Relaxed structures from a DFT study of the coincidence interface of Rh(111) with Ta-terminated WC-type TaN(0001)

They can include metastable forms and reference structures, such as a clean host or a free molecule. Learned potentials proposed many of the starting structures, and made any amorphous part.

A slab (N39Rh60Ta52), relaxed in r2SCAN with the first 26 atoms held:
151
Lattice="10.7495 0 0 -5.3747 9.3093 0 0 0 30.5442" pbc="T T F"
N 10.697 0 23.102
N 2.842 0.716 23.102
N 5.736 1.432 23.102
N 8.63 2.148 23.102
N 0.775 2.864 23.102
N 3.669 3.58 23.102
N 6.563 4.296 23.102
N -1.293 5.012 23.102
N 1.601 5.728 23.102
N 4.496 6.445 23.102
N -3.36 7.161 23.102
N -0.466 7.877 23.102
N 2.428 8.593 23.102
Ta 4.496 0.238 24.544
Ta 7.39 0.954 24.544
Ta -0.466 1.671 24.544
Ta 2.428 2.387 24.544
Ta 5.322 3.103 24.544
Ta 8.216 3.819 24.544
Ta 0.361 4.535 24.544
Ta 3.255 5.251 24.544
Ta 6.149 5.967 24.544
Ta -1.706 6.683 24.544
Ta 1.188 7.399 24.544
Ta 4.082 8.115 24.544
Ta -3.773 8.832 24.544
Rh -0.887 1.833 7.343
Rh 1.797 1.764 7.261
Rh 4.477 1.785 7.281
Rh 7.166 1.813 7.261
Rh -2.182 4.102 7.343
Rh 0.431 4.089 7.343
Rh 3.144 4.105 7.26
Rh 5.823 4.127 7.263
Rh -3.552 6.444 7.26
Rh -0.851 6.448 7.261
Rh 4.496 6.445 7.262
Rh 1.825 6.454 7.263
Rh -4.91 8.753 7.263
Rh -2.21 8.759 7.281
Rh 0.469 8.79 7.281
Rh 3.145 8.784 7.26
Rh 0.454 1.001 9.381
Rh 3.149 0.992 9.45
Rh 5.822 1.028 9.45
Rh 8.513 1.052 9.373
Rh 1.782 3.311 9.373
Rh 4.478 3.333 9.423
Rh 7.177 3.357 9.381
Rh -2.184 5.662 9.373
Rh 0.481 5.666 9.381
Rh 3.156 5.656 9.403
Rh 5.848 5.679 9.403
Rh -3.551 7.986 9.423
Rh -0.859 8.004 9.45
Rh 1.809 8.015 9.423
Rh 4.482 7.999 9.403
Rh 0.381 2.573 11.386
Rh 8.575 2.634 11.386
Rh -0.844 4.817 11.386
Rh 9.813 0.284 11.511
Rh 1.798 4.821 11.511
Rh 7.251 4.92 11.511
Rh 1.762 0.192 11.593
Rh 4.496 0.238 11.633
Rh 7.182 0.31 11.595
Rh 3.09 2.529 11.595
Rh 5.823 2.629 11.593
Rh 4.509 4.903 11.572
Rh -2.16 7.185 11.595
Rh 0.527 7.203 11.593
Rh 3.154 7.204 11.572
Rh 5.824 7.227 11.572
Rh 4.496 6.445 13.834
Rh 2.942 0.863 13.873
Rh 5.813 1.272 13.873
Rh 8.672 2.027 13.895
Rh 0.858 2.961 13.895
Rh 3.772 3.7 13.89
Rh 6.512 4.28 13.893
Rh -1.418 5.036 13.895
Rh 1.613 5.78 13.893
Rh -3.516 7.19 13.89
Rh -0.643 7.89 13.873
Rh 2.481 8.443 13.89
Rh 5.361 9.273 13.893
Ta 7.402 0.942 15.934
Ta -0.436 1.678 15.912
Ta 2.433 2.404 15.934
Ta 5.312 3.061 15.926
Ta 8.208 3.789 15.912
Ta 0.339 4.557 15.912
Ta 3.228 5.265 15.934
Ta 6.15 5.936 15.934
Ta -1.723 6.678 15.934
Ta 1.157 7.429 15.926
Ta 4.108 8.132 15.934
Ta -3.732 8.844 15.926
Ta 4.496 0.238 15.953
N 10.712 0.003 17.41
N 2.847 0.722 17.422
N 5.739 1.424 17.422
N 8.64 2.14 17.411
N 0.777 2.877 17.411
N 3.667 3.584 17.414
N 6.558 4.282 17.41
N -1.305 5.008 17.411
N 1.591 5.74 17.41
N 4.496 6.445 17.411
N -3.362 7.157 17.414
N -0.474 7.878 17.422
N 2.432 8.592 17.414
Ta 4.496 0.238 18.818
Ta 7.394 0.953 18.812
Ta -0.462 1.673 18.805
Ta 2.428 2.392 18.812
Ta 5.323 3.101 18.811
Ta 8.217 3.814 18.805
Ta 0.357 4.537 18.805
Ta 3.253 5.254 18.81
Ta 6.148 5.963 18.81
Ta -1.71 6.68 18.812
Ta 1.186 7.4 18.811
Ta 4.086 8.116 18.81
Ta -3.772 8.833 18.811
N 10.699 0 20.256
N 2.841 0.717 20.259
N 5.737 1.432 20.259
N 8.632 2.147 20.256
N 0.774 2.866 20.256
N 3.669 3.582 20.258
N 6.563 4.295 20.256
N -1.294 5.011 20.256
N 1.6 5.73 20.256
N 4.496 6.445 20.257
N -3.362 7.16 20.258
N -0.467 7.875 20.259
N 2.43 8.592 20.258
Ta 4.496 0.238 21.692
Ta 7.39 0.954 21.69
Ta -0.465 1.671 21.688
Ta 2.428 2.387 21.69
Ta 5.323 3.103 21.69
Ta 8.217 3.818 21.688
Ta 0.361 4.535 21.688
Ta 3.255 5.251 21.689
Ta 6.149 5.967 21.689
Ta -1.707 6.683 21.69
Ta 1.188 7.399 21.69
Ta 4.083 8.116 21.689
Ta -3.773 8.832 21.69

A slab (N39Rh61Ta52), relaxed in r2SCAN with the first 26 atoms held:
152
Lattice="10.7495 0 0 -5.3747 9.3093 0 0 0 30.5442" pbc="T T F"
N 0.016 0.006 23.102
N 2.91 0.722 23.102
N 5.804 1.438 23.102
N 8.698 2.154 23.102
N 0.843 2.87 23.102
N 3.737 3.586 23.102
N 6.631 4.302 23.102
N -1.224 5.018 23.102
N 1.67 5.735 23.102
N 4.564 6.451 23.102
N -3.292 7.167 23.102
N -0.398 7.883 23.102
N 2.496 8.599 23.102
Ta 4.564 0.244 24.544
Ta 7.458 0.961 24.544
Ta -0.398 1.677 24.544
Ta 2.496 2.393 24.544
Ta 5.391 3.109 24.544
Ta 8.285 3.825 24.544
Ta 0.429 4.541 24.544
Ta 3.323 5.257 24.544
Ta 6.217 5.973 24.544
Ta -1.638 6.689 24.544
Ta 1.256 7.405 24.544
Ta 4.15 8.122 24.544
Ta -3.705 8.838 24.544
Rh 4.029 0.788 7.227
Rh 6.727 0.752 7.226
Rh 2.681 3.13 7.226
Rh 5.391 3.109 7.213
Rh 8.081 3.09 7.227
Rh -1.319 5.437 7.246
Rh 1.355 5.443 7.246
Rh 4.061 5.448 7.227
Rh 6.764 5.445 7.226
Rh 0.012 7.756 7.246
Rh 1.346 0.796 7.254
Rh 9.416 0.762 7.254
Rh -0.003 3.105 7.254
Rh 2.716 7.749 7.254
Rh -2.665 7.782 7.254
Rh 5.41 7.768 7.254
Rh 4.021 2.347 9.339
Rh 6.735 2.304 9.339
Rh 5.415 4.676 9.339
Rh 0.016 0.006 9.424
Rh 2.683 0.03 9.401
Rh 1.337 2.345 9.406
Rh 9.411 2.303 9.401
Rh -2.655 4.647 9.368
Rh 0.014 4.66 9.402
Rh 2.706 4.681 9.368
Rh -3.994 7.002 9.406
Rh -1.327 6.99 9.402
Rh 1.361 6.986 9.402
Rh 4.078 6.993 9.401
Rh -0.004 9.308 9.368
Rh 2.705 9.29 9.406
Rh 5.35 1.575 11.445
Rh 6.74 3.84 11.445
Rh 4.082 3.912 11.445
Rh -1.354 3.841 11.543
Rh 1.378 3.945 11.545
Rh -2.629 6.166 11.545
Rh 2.754 6.211 11.543
Rh 1.298 8.525 11.545
Rh -1.352 8.584 11.543
Rh 8.007 1.497 11.57
Rh -0.016 1.566 11.603
Rh 2.687 1.649 11.57
Rh 0.016 6.212 11.592
Rh 5.478 6.181 11.57
Rh 4.056 8.507 11.603
Rh -3.992 8.563 11.603
Rh 0.016 0.006 13.864
Rh 2.992 0.444 13.869
Rh 5.816 1.404 13.932
Rh 8.898 2.364 13.869
Rh 0.95 2.779 13.877
Rh 3.702 3.593 13.932
Rh 6.654 4.329 13.932
Rh -1.177 5.13 13.855
Rh 1.549 5.72 13.855
Rh 4.282 6.519 13.869
Rh -3.424 7.119 13.877
Rh -0.324 7.786 13.855
Rh 2.522 8.738 13.877
Ta 4.598 0.246 15.933
Ta 7.494 0.99 15.919
Ta -0.392 1.665 15.941
Ta 2.504 2.347 15.919
Ta 5.391 3.109 15.92
Ta 8.267 3.854 15.933
Ta 0.422 4.511 15.922
Ta 3.307 5.227 15.933
Ta 6.174 5.99 15.919
Ta -1.66 6.711 15.922
Ta 1.286 7.414 15.922
Ta 4.157 8.132 15.941
Ta -3.718 8.838 15.941
N 0.016 0.006 17.426
N 2.917 0.711 17.418
N 5.815 1.441 17.416
N 8.704 2.165 17.418
N 0.845 2.86 17.412
N 3.734 3.575 17.416
N 6.623 4.311 17.416
N -1.227 5.028 17.405
N 1.662 5.727 17.405
N 4.551 6.45 17.418
N -3.302 7.169 17.412
N -0.388 7.88 17.405
N 2.504 8.606 17.412
Ta 4.57 0.244 18.81
Ta 7.461 0.965 18.809
Ta -0.397 1.679 18.815
Ta 2.499 2.388 18.809
Ta 5.391 3.109 18.809
Ta 8.282 3.831 18.81
Ta 0.428 4.54 18.806
Ta 3.319 5.252 18.81
Ta 6.212 5.974 18.809
Ta -1.638 6.691 18.806
Ta 1.257 7.405 18.806
Ta 4.148 8.121 18.815
Ta -3.704 8.836 18.815
N 0.016 0.006 20.26
N 2.912 0.72 20.258
N 5.806 1.438 20.257
N 8.698 2.157 20.258
N 0.844 2.871 20.257
N 3.736 3.584 20.257
N 6.63 4.304 20.257
N -1.224 5.02 20.256
N 1.668 5.734 20.256
N 4.561 6.45 20.258
N -3.292 7.166 20.257
N -0.396 7.882 20.256
N 2.496 8.6 20.257
Ta 4.564 0.244 21.689
Ta 7.458 0.961 21.689
Ta -0.397 1.677 21.691
Ta 2.497 2.392 21.689
Ta 5.391 3.109 21.689
Ta 8.285 3.826 21.689
Ta 0.429 4.541 21.688
Ta 3.323 5.257 21.689
Ta 6.217 5.973 21.689
Ta -1.638 6.689 21.688
Ta 1.256 7.405 21.688
Ta 4.15 8.121 21.691
Ta -3.705 8.837 21.691

A slab (N39Rh61Ta52), relaxed in r2SCAN with the first 26 atoms held:
152
Lattice="10.7495 0 0 -5.3747 9.3093 0 0 0 30.5442" pbc="T T F"
N 2.833 0.706 23.102
N 5.727 1.422 23.102
N 8.621 2.138 23.102
N 0.766 2.854 23.102
N 3.66 3.57 23.102
N 6.554 4.286 23.102
N -1.302 5.003 23.102
N 1.592 5.719 23.102
N 4.487 6.435 23.102
N -3.369 7.151 23.102
N -0.475 7.867 23.102
N 2.419 8.583 23.102
N 5.313 9.299 23.102
Ta 4.487 0.229 24.544
Ta 7.381 0.945 24.544
Ta -0.475 1.661 24.544
Ta 2.419 2.377 24.544
Ta 5.313 3.093 24.544
Ta 8.207 3.809 24.544
Ta 0.352 4.525 24.544
Ta 3.246 5.241 24.544
Ta 6.14 5.957 24.544
Ta -1.715 6.673 24.544
Ta 1.179 7.389 24.544
Ta 4.073 8.106 24.544
Ta -3.782 8.822 24.544
Rh 5.824 5.642 7.241
Rh 3.131 5.673 7.241
Rh 4.505 7.99 7.241
Rh 0.481 1.015 7.262
Rh 3.147 1.012 7.269
Rh 5.834 0.997 7.269
Rh 8.541 1.001 7.261
Rh -0.888 3.332 7.268
Rh 4.476 3.321 7.254
Rh 7.171 3.305 7.262
Rh 1.79 3.354 7.261
Rh -2.247 5.64 7.261
Rh 0.434 5.675 7.262
Rh -3.561 7.982 7.254
Rh -0.897 7.986 7.269
Rh 1.795 8.001 7.254
Rh 1.818 0.227 9.412
Rh 4.487 0.229 9.424
Rh 7.195 0.235 9.406
Rh 9.898 0.241 9.396
Rh 5.819 2.54 9.412
Rh 8.53 2.547 9.425
Rh 0.457 2.57 9.425
Rh 3.126 2.571 9.406
Rh 7.167 4.845 9.396
Rh -0.901 4.877 9.425
Rh 1.77 4.908 9.396
Rh 4.472 4.875 9.374
Rh -2.237 7.188 9.406
Rh 0.447 7.228 9.412
Rh 3.143 7.228 9.374
Rh 5.845 7.202 9.374
Rh 3.101 4.19 11.541
Rh -3.626 6.357 11.541
Rh 4.487 6.435 11.455
Rh 3.235 8.758 11.541
Rh -0.844 1.774 11.614
Rh 1.818 1.793 11.565
Rh 4.436 1.797 11.583
Rh 7.175 1.757 11.565
Rh -2.259 4.072 11.614
Rh 0.438 4.148 11.614
Rh 5.754 4.064 11.556
Rh -0.909 6.445 11.565
Rh 1.8 6.523 11.556
Rh -4.843 8.718 11.556
Rh -2.221 8.71 11.583
Rh 0.495 8.797 11.583
Rh 10.279 0.049 13.854
Rh 2.891 0.719 13.87
Rh 5.709 1.365 13.87
Rh 8.501 2.268 13.868
Rh 0.713 2.685 13.868
Rh 3.766 3.332 13.883
Rh 6.81 4.611 13.854
Rh -1.129 5.041 13.868
Rh 1.746 5.334 13.854
Rh -3.215 7.362 13.883
Rh -0.516 7.911 13.87
Rh 2.159 8.61 13.883
Rh 4.487 6.435 13.965
Ta 4.487 0.229 15.939
Ta 7.389 0.938 15.93
Ta -0.492 1.679 15.942
Ta 2.421 2.387 15.93
Ta 5.38 3.119 15.904
Ta 8.232 3.815 15.942
Ta 0.345 4.501 15.942
Ta 3.281 5.219 15.934
Ta 6.142 5.999 15.934
Ta -1.725 6.67 15.93
Ta 1.169 7.319 15.904
Ta 4.036 8.086 15.934
Ta -3.838 8.866 15.904
N 2.827 0.711 17.402
N 5.734 1.424 17.402
N 8.619 2.14 17.423
N 0.765 2.852 17.423
N 3.68 3.564 17.408
N 6.568 4.301 17.414
N -1.299 5.003 17.423
N 1.598 5.699 17.414
N 4.487 6.435 17.426
N -3.373 7.171 17.408
N -0.477 7.859 17.402
N 2.404 8.569 17.408
N 5.293 9.304 17.414
Ta 4.487 0.229 18.806
Ta 7.378 0.941 18.81
Ta -0.477 1.66 18.816
Ta 2.424 2.377 18.81
Ta 5.32 3.095 18.804
Ta 8.208 3.811 18.816
Ta 0.354 4.523 18.816
Ta 3.251 5.237 18.813
Ta 6.141 5.963 18.813
Ta -1.717 6.677 18.81
Ta 1.177 7.383 18.804
Ta 4.067 8.104 18.813
Ta -3.787 8.827 18.804
N 2.833 0.706 20.255
N 5.727 1.422 20.255
N 8.619 2.137 20.259
N 0.767 2.853 20.259
N 3.664 3.568 20.256
N 6.554 4.288 20.257
N -1.301 5.005 20.259
N 1.593 5.717 20.257
N 4.487 6.435 20.258
N -3.369 7.155 20.256
N -0.475 7.867 20.255
N 2.416 8.581 20.256
N 5.312 9.299 20.257
Ta 4.487 0.229 21.688
Ta 7.38 0.944 21.689
Ta -0.475 1.66 21.691
Ta 2.42 2.376 21.689
Ta 5.314 3.093 21.688
Ta 8.207 3.809 21.691
Ta 0.352 4.525 21.691
Ta 3.247 5.241 21.69
Ta 6.14 5.958 21.69
Ta -1.715 6.674 21.689
Ta 1.179 7.389 21.688
Ta 4.072 8.105 21.69
Ta -3.782 8.822 21.688

A slab (N39Rh62Ta52), relaxed in r2SCAN with the first 26 atoms held:
153
Lattice="10.7495 0 0 -5.3747 9.3093 0 0 0 30.5442" pbc="T T F"
N 0.02 0.007 23.102
N 2.914 0.723 23.102
N 5.808 1.44 23.102
N 8.702 2.156 23.102
N 0.847 2.872 23.102
N 3.741 3.588 23.102
N 6.635 4.304 23.102
N -1.22 5.02 23.102
N 1.674 5.736 23.102
N 4.568 6.452 23.102
N -3.287 7.168 23.102
N -0.393 7.884 23.102
N 2.501 8.601 23.102
Ta 4.568 0.246 24.544
Ta 7.462 0.962 24.544
Ta -0.393 1.678 24.544
Ta 2.501 2.394 24.544
Ta 5.395 3.11 24.544
Ta 8.289 3.827 24.544
Ta 0.434 4.543 24.544
Ta 3.328 5.259 24.544
Ta 6.222 5.975 24.544
Ta -1.634 6.691 24.544
Ta 1.26 7.407 24.544
Ta 4.154 8.123 24.544
Ta -3.701 8.839 24.544
Rh 3.839 0.038 7.176
Rh 6.519 0.044 7.193
Rh 1.153 0.074 7.172
Rh 9.205 0.09 7.193
Rh -0.209 2.413 7.176
Rh 2.501 2.394 7.158
Rh 5.184 2.388 7.172
Rh 7.855 2.393 7.194
Rh -1.543 4.724 7.179
Rh 1.165 4.722 7.172
Rh 3.872 4.732 7.176
Rh 6.54 4.731 7.179
Rh -2.87 7.037 7.179
Rh -0.175 7.032 7.194
Rh 2.528 7.049 7.193
Rh 5.197 7.068 7.194
Rh 1.138 1.624 9.286
Rh 3.849 1.599 9.286
Rh 6.519 1.597 9.328
Rh 5.216 3.943 9.322
Rh -0.198 3.971 9.322
Rh 2.515 3.96 9.286
Rh 7.877 3.95 9.347
Rh -1.535 6.272 9.347
Rh 1.182 6.273 9.328
Rh 6.535 6.27 9.347
Rh -2.89 8.578 9.322
Rh 2.501 8.601 9.338
Rh 5.176 8.623 9.328
Rh 9.194 1.643 9.353
Rh 3.878 6.283 9.353
Rh -0.195 8.567 9.353
Rh 2.481 0.837 11.405
Rh 1.162 3.19 11.405
Rh 3.859 3.156 11.405
Rh 5.138 0.781 11.484
Rh 7.825 0.834 11.519
Rh -0.215 0.917 11.484
Rh 6.516 3.116 11.491
Rh -2.874 5.497 11.539
Rh -0.132 5.511 11.491
Rh 2.579 5.485 11.484
Rh 1.19 7.786 11.519
Rh -4.256 7.865 11.491
Rh 3.862 7.873 11.519
Rh -1.526 3.231 11.565
Rh 5.239 5.463 11.565
Rh -1.586 7.798 11.565
Rh 2.501 2.394 13.432
Rh 5.989 1.528 13.85
Rh 8.696 1.854 13.84
Rh 0.141 3.137 13.837
Rh 4.324 4.066 13.837
Rh 6.961 4.226 13.818
Rh -1.316 5.341 13.818
Rh 1.507 5.849 13.85
Rh 4.31 6.608 13.84
Rh -3.518 6.925 13.818
Rh -0.129 8.03 13.84
Rh 2.501 8.601 13.835
Rh 5.381 9.116 13.85
Rh -2.338 9.289 13.837
Ta 4.615 0.285 15.925
Ta -0.384 1.618 15.925
Ta 2.501 2.394 15.921
Ta 5.434 3.089 15.93
Ta 8.331 3.806 15.901
Ta 0.432 4.587 15.93
Ta 3.27 5.281 15.925
Ta 6.183 5.948 15.901
Ta -1.637 6.738 15.901
Ta -3.739 8.816 15.93
Ta 7.485 0.946 15.959
Ta 1.263 7.435 15.959
Ta 4.129 8.112 15.959
N 2.914 0.725 17.391
N 5.818 1.446 17.425
N 8.721 2.144 17.408
N 0.848 2.871 17.391
N 3.74 3.587 17.391
N 6.652 4.296 17.389
N -1.222 5.038 17.389
N 1.663 5.742 17.425
N 4.548 6.442 17.408
N -3.303 7.158 17.389
N -0.393 7.907 17.408
N 2.501 8.601 17.444
N -5.354 9.305 17.425
Ta 4.566 0.252 18.81
Ta 7.467 0.964 18.823
Ta -0.387 1.677 18.81
Ta 2.501 2.394 18.801
Ta 5.397 3.111 18.808
Ta 8.294 3.828 18.799
Ta 0.432 4.544 18.808
Ta 3.323 5.254 18.81
Ta 6.22 5.969 18.799
Ta -1.638 6.695 18.799
Ta 1.256 7.411 18.823
Ta 4.154 8.118 18.823
Ta -3.701 8.837 18.808
N 6.638 4.305 20.25
N -1.222 5.022 20.25
N -3.288 7.166 20.25
N 0.022 0.006 20.257
N 2.913 0.725 20.252
N 5.808 1.442 20.257
N 8.706 2.159 20.256
N 0.849 2.872 20.252
N 3.74 3.586 20.252
N 1.672 5.735 20.257
N 4.569 6.447 20.256
N -0.398 7.886 20.256
N 2.501 8.601 20.266
Ta 4.567 0.247 21.69
Ta 7.463 0.963 21.693
Ta -0.392 1.679 21.69
Ta 2.501 2.394 21.687
Ta 5.395 3.111 21.688
Ta 8.289 3.827 21.687
Ta 0.433 4.543 21.688
Ta 3.328 5.257 21.69
Ta 6.222 5.974 21.687
Ta -1.635 6.691 21.687
Ta 1.259 7.407 21.693
Ta 4.155 8.122 21.693
Ta -3.701 8.839 21.688

A slab (N39Rh63Ta52), relaxed in r2SCAN with the first 26 atoms held:
154
Lattice="10.7495 0 0 -5.3747 9.3093 0 0 0 30.5442" pbc="T T F"
N 2.932 0.678 23.102
N 5.826 1.394 23.102
N 8.72 2.11 23.102
N 0.865 2.826 23.102
N 3.759 3.543 23.102
N 6.653 4.259 23.102
N -1.202 4.975 23.102
N 1.692 5.691 23.102
N 4.586 6.407 23.102
N -3.269 7.123 23.102
N -0.375 7.839 23.102
N 2.519 8.555 23.102
N -5.337 9.271 23.102
Ta 4.586 0.201 24.544
Ta 7.48 0.917 24.544
Ta -0.375 1.633 24.544
Ta 2.519 2.349 24.544
Ta 5.413 3.065 24.544
Ta 8.307 3.781 24.544
Ta 0.452 4.497 24.544
Ta 3.346 5.213 24.544
Ta 6.24 5.93 24.544
Ta -1.616 6.646 24.544
Ta 1.278 7.362 24.544
Ta 4.173 8.078 24.544
Ta -3.683 8.794 24.544
Rh 1.074 0.449 7.179
Rh 3.769 0.442 7.185
Rh 6.444 0.431 7.18
Rh 9.134 0.439 7.174
Rh -0.278 2.773 7.18
Rh 2.42 2.768 7.196
Rh 5.099 2.77 7.196
Rh 7.781 2.764 7.179
Rh -1.624 5.096 7.173
Rh 1.069 5.084 7.185
Rh 3.758 5.089 7.196
Rh 6.439 5.101 7.185
Rh -2.954 7.428 7.173
Rh -0.269 7.413 7.173
Rh 2.422 7.414 7.179
Rh 5.111 7.423 7.18
Rh 1.063 1.998 9.335
Rh 3.765 1.986 9.347
Rh 6.444 1.98 9.335
Rh 9.122 1.988 9.317
Rh -0.295 4.317 9.327
Rh 2.408 4.316 9.347
Rh 5.104 4.326 9.347
Rh 7.773 4.321 9.324
Rh -1.616 6.646 9.321
Rh 1.078 6.629 9.324
Rh 3.77 6.649 9.335
Rh 6.457 6.666 9.327
Rh -2.949 8.987 9.324
Rh -0.26 8.954 9.327
Rh 2.424 8.964 9.317
Rh 5.106 8.984 9.317
Rh -0.304 1.236 11.505
Rh 5.123 1.152 11.507
Rh 7.788 1.177 11.505
Rh 2.414 1.262 11.499
Rh -1.691 3.518 11.486
Rh 3.759 3.543 11.498
Rh 6.407 3.518 11.499
Rh 1.007 3.556 11.507
Rh 2.456 5.848 11.499
Rh -2.942 5.908 11.486
Rh -0.314 5.866 11.486
Rh 5.147 5.919 11.507
Rh 1.131 8.144 11.486
Rh -1.591 8.163 11.486
Rh 3.793 8.214 11.505
Rh -4.287 8.275 11.486
Rh 3.792 2.027 13.746
Rh 2.43 4.272 13.746
Rh 5.055 4.329 13.746
Rh -0.53 4.42 13.7
Rh 7.625 4.404 13.676
Rh 1.08 6.46 13.676
Rh 6.663 6.818 13.7
Rh -0.231 8.699 13.7
Rh -2.802 9.073 13.676
Rh 6.366 1.885 13.783
Rh 8.997 2.013 13.828
Rh 1.02 2.114 13.783
Rh 3.892 6.629 13.783
Rh 2.465 8.843 13.828
Rh 5.19 9.081 13.828
Ta -1.616 6.646 15.761
Ta 4.545 0.245 15.926
Ta 2.503 2.331 15.942
Ta 5.436 3.061 15.942
Ta 8.403 3.745 15.937
Ta 0.51 4.511 15.926
Ta 3.338 5.236 15.942
Ta 6.222 5.872 15.926
Ta 1.262 7.464 15.937
Ta -3.763 8.729 15.937
Ta 7.512 0.956 15.962
Ta -0.357 1.586 15.962
Ta 4.123 8.085 15.962
N 2.904 0.665 17.399
N 5.826 1.396 17.417
N 8.74 2.104 17.437
N 0.867 2.826 17.417
N 3.759 3.543 17.392
N 6.679 4.24 17.399
N -1.178 4.988 17.352
N 1.695 5.722 17.399
N 4.584 6.406 17.417
N -3.27 7.096 17.352
N -0.398 7.853 17.352
N 2.515 8.575 17.437
N 5.397 9.258 17.437
Ta 4.575 0.2 18.805
Ta 7.478 0.92 18.829
Ta -0.371 1.634 18.829
Ta 2.516 2.349 18.814
Ta 5.415 3.063 18.814
Ta 8.316 3.783 18.811
Ta 0.456 4.507 18.805
Ta 3.347 5.216 18.814
Ta 6.246 5.921 18.805
Ta -1.616 6.646 18.76
Ta 1.272 7.369 18.811
Ta 4.171 8.074 18.829
Ta -3.686 8.785 18.811
N -1.2 4.984 20.239
N -3.263 7.117 20.239
N -0.384 7.836 20.239
N 2.93 0.675 20.251
N 5.821 1.394 20.255
N 8.722 2.114 20.262
N 0.868 2.831 20.255
N 3.759 3.543 20.252
N 6.657 4.258 20.251
N 1.691 5.694 20.251
N 4.589 6.402 20.255
N 2.515 8.555 20.262
N -5.334 9.268 20.262
Ta 4.584 0.2 21.688
Ta 7.479 0.917 21.696
Ta -0.374 1.634 21.696
Ta 2.519 2.349 21.691
Ta 5.413 3.065 21.691
Ta 8.309 3.783 21.689
Ta 0.452 4.5 21.688
Ta 3.346 5.213 21.691
Ta 6.242 5.928 21.688
Ta -1.616 6.646 21.679
Ta 1.276 7.362 21.689
Ta 4.173 8.076 21.696
Ta -3.682 8.791 21.689

A slab (N39Rh64Ta52), relaxed in r2SCAN with the first 26 atoms held:
155
Lattice="10.7495 0 0 -5.3747 9.3093 0 0 0 30.5442" pbc="T T F"
N 0.027 -0.001 23.102
N 2.922 0.716 23.102
N 5.816 1.432 23.102
N 8.71 2.148 23.102
N 0.854 2.864 23.102
N 3.748 3.58 23.102
N 6.642 4.296 23.102
N -1.213 5.012 23.102
N 1.681 5.728 23.102
N 4.575 6.444 23.102
N -3.28 7.16 23.102
N -0.386 7.877 23.102
N 2.508 8.593 23.102
Ta 4.575 0.238 24.544
Ta 7.469 0.954 24.544
Ta -0.386 1.67 24.544
Ta 2.508 2.386 24.544
Ta 5.402 3.103 24.544
Ta 8.296 3.819 24.544
Ta 0.441 4.535 24.544
Ta 3.335 5.251 24.544
Ta 6.229 5.967 24.544
Ta -1.626 6.683 24.544
Ta 1.268 7.399 24.544
Ta 4.162 8.115 24.544
Ta -3.694 8.831 24.544
Rh 1.268 1.193 7.129
Rh 3.957 1.196 7.117
Rh 6.644 1.185 7.101
Rh 9.329 1.182 7.118
Rh -0.08 3.52 7.117
Rh 2.602 3.527 7.118
Rh 5.295 3.521 7.093
Rh 7.988 3.517 7.093
Rh -1.413 5.853 7.101
Rh 1.266 5.853 7.113
Rh 3.948 5.85 7.101
Rh 6.645 5.851 7.093
Rh -2.753 8.18 7.118
Rh -0.07 8.174 7.113
Rh 2.608 8.17 7.113
Rh 5.301 8.172 7.117
Rh -1.428 2.724 9.248
Rh 6.634 2.733 9.225
Rh 3.942 2.762 9.248
Rh -2.749 5.07 9.225
Rh 5.293 5.085 9.225
Rh -4.085 7.402 9.248
Rh -0.072 0.401 9.271
Rh 2.623 0.429 9.271
Rh 5.304 0.421 9.27
Rh 7.983 0.387 9.266
Rh 1.252 2.749 9.271
Rh -0.082 5.074 9.27
Rh 2.587 5.09 9.266
Rh -1.392 7.411 9.266
Rh 1.268 7.399 9.292
Rh 3.956 7.393 9.27
Rh -0.086 1.935 11.428
Rh 7.966 1.923 11.393
Rh 2.588 1.994 11.428
Rh 5.259 2.014 11.414
Rh -1.439 4.239 11.414
Rh 3.926 4.337 11.393
Rh 6.642 4.296 11.351
Rh -2.714 6.628 11.393
Rh 5.358 6.635 11.414
Rh -4.073 8.958 11.428
Rh 1.242 4.279 11.458
Rh -0.068 6.607 11.469
Rh 2.622 6.639 11.469
Rh 3.983 8.937 11.458
Rh -1.421 8.982 11.458
Rh 1.249 8.952 11.469
Rh 7.899 3.432 13.555
Rh 5.266 3.64 13.555
Rh 6.762 5.816 13.555
Rh 9.258 1.136 13.711
Rh 6.481 1.192 13.695
Rh 3.9 1.289 13.708
Rh -0.132 3.425 13.708
Rh 2.598 3.611 13.711
Rh -1.338 5.708 13.695
Rh 4.036 5.988 13.695
Rh -2.678 8.141 13.711
Rh 5.409 8.174 13.708
Rh 1.268 1.193 13.755
Rh 1.349 5.873 13.795
Rh -0.095 8.092 13.795
Rh 2.549 8.233 13.795
Ta 4.633 0.237 15.931
Ta 7.543 0.919 15.937
Ta -0.368 1.694 15.924
Ta 2.519 2.359 15.924
Ta 5.453 3.036 15.912
Ta 8.329 3.896 15.912
Ta 0.413 4.586 15.931
Ta 3.268 5.205 15.937
Ta 6.146 5.956 15.912
Ta -1.632 6.764 15.937
Ta 4.132 8.066 15.931
Ta -3.723 8.835 15.924
Ta 1.268 7.399 15.968
N 2.929 0.704 17.391
N 5.842 1.408 17.41
N 8.726 2.163 17.391
N 0.861 2.876 17.391
N 3.754 3.558 17.391
N 6.642 4.296 17.372
N -1.206 5.046 17.41
N 1.677 5.729 17.428
N 4.542 6.433 17.41
N -3.302 7.167 17.391
N -0.383 7.88 17.428
N 2.51 8.589 17.428
N -5.361 9.308 17.391
Ta 4.578 0.236 18.816
Ta 7.477 0.957 18.816
Ta -0.384 1.676 18.806
Ta 2.512 2.382 18.806
Ta 5.408 3.097 18.803
Ta 8.298 3.826 18.803
Ta 0.442 4.539 18.816
Ta 3.334 5.243 18.816
Ta 6.222 5.965 18.803
Ta -1.633 6.688 18.816
Ta 1.268 7.399 18.831
Ta 4.158 8.114 18.816
Ta -3.7 8.83 18.806
N 0.027 0.001 20.249
N 2.92 0.714 20.249
N 8.713 2.153 20.25
N 0.856 2.864 20.249
N 3.752 3.575 20.25
N 6.642 4.296 20.246
N -3.286 7.16 20.25
N 5.818 1.433 20.253
N -1.215 5.014 20.253
N 1.682 5.725 20.261
N 4.575 6.441 20.253
N -0.389 7.878 20.261
N 2.511 8.595 20.261
Ta 4.575 0.238 21.692
Ta 7.471 0.956 21.692
Ta -0.385 1.671 21.689
Ta 2.509 2.385 21.689
Ta 5.403 3.102 21.688
Ta 8.296 3.82 21.688
Ta 0.441 4.534 21.692
Ta 3.336 5.249 21.692
Ta 6.228 5.966 21.688
Ta -1.628 6.684 21.692
Ta 1.268 7.399 21.696
Ta 4.162 8.115 21.692
Ta -3.695 8.832 21.689
